Relaxed structures from a DFT study of HI adsorbed on Si(111), with one H on each top Si atom

They can include metastable forms and reference structures, such as a clean host or a free molecule. Learned potentials proposed many of the starting structures, and made any amorphous part.

A slab (H19ISi54), relaxed in r2SCAN+rVV10 with the first 27 atoms held:
74
Lattice="11.531 0 0 -5.7655 9.9862 0 0 0 27" pbc="T T F"
H 1.922 1.11 5
H 5.766 1.11 5
H 9.609 1.11 5
H 0 4.438 5
H 3.844 4.438 5
H 7.687 4.438 5
H -1.922 7.767 5
H 1.922 7.767 5
H 5.766 7.767 5
Si 1.922 1.11 6.496
Si 5.766 1.11 6.496
Si 9.609 1.11 6.496
Si 0 4.438 6.496
Si 3.844 4.438 6.496
Si 7.687 4.438 6.496
Si -1.922 7.767 6.496
Si 1.922 7.767 6.496
Si 5.766 7.767 6.496
Si 0 0 7.28
Si 3.844 0 7.28
Si 7.687 0 7.28
Si -1.922 3.329 7.28
Si 1.922 3.329 7.28
Si 5.766 3.329 7.28
Si -3.844 6.657 7.28
Si 0 6.657 7.28
Si 3.844 6.657 7.28
Si 0 0 9.63
Si -1.921 3.327 9.63
Si 1.922 3.327 9.63
Si 5.766 3.329 9.628
Si -3.844 6.657 9.629
Si 0 6.657 9.629
Si 3.845 6.657 9.629
Si -1.921 9.985 9.629
Si 1.922 9.985 9.629
Si 0.001 2.218 10.421
Si 3.845 2.218 10.414
Si 7.687 2.218 10.414
Si -1.922 5.547 10.414
Si 1.923 5.547 10.414
Si 5.766 5.547 10.418
Si -3.843 8.875 10.415
Si 0.001 8.875 10.417
Si 3.845 8.875 10.415
Si 0.001 2.213 12.776
Si 3.847 2.218 12.764
Si 7.687 2.218 12.764
Si -1.925 5.548 12.765
Si 1.927 5.548 12.765
Si 5.767 5.547 12.771
Si -3.843 8.873 12.766
Si 0.001 8.875 12.768
Si 3.845 8.873 12.766
Si 1.93 1.104 13.528
Si 5.768 1.108 13.53
Si 9.605 1.104 13.529
Si 0.002 4.441 13.518
Si 3.846 4.434 13.531
Si 7.689 4.434 13.531
Si -1.92 7.765 13.531
Si 1.924 7.765 13.53
Si 5.767 7.766 13.533
H 1.944 1.099 15.023
H 5.768 1.11 15.025
H 9.592 1.099 15.023
H 3.84 4.432 15.026
H 7.694 4.432 15.026
H 0.002 4.462 15.017
H -1.921 7.763 15.026
H 1.925 7.763 15.026
H 5.768 7.769 15.028
H 0.025 2.692 16.269
I 0.01 1.992 17.726
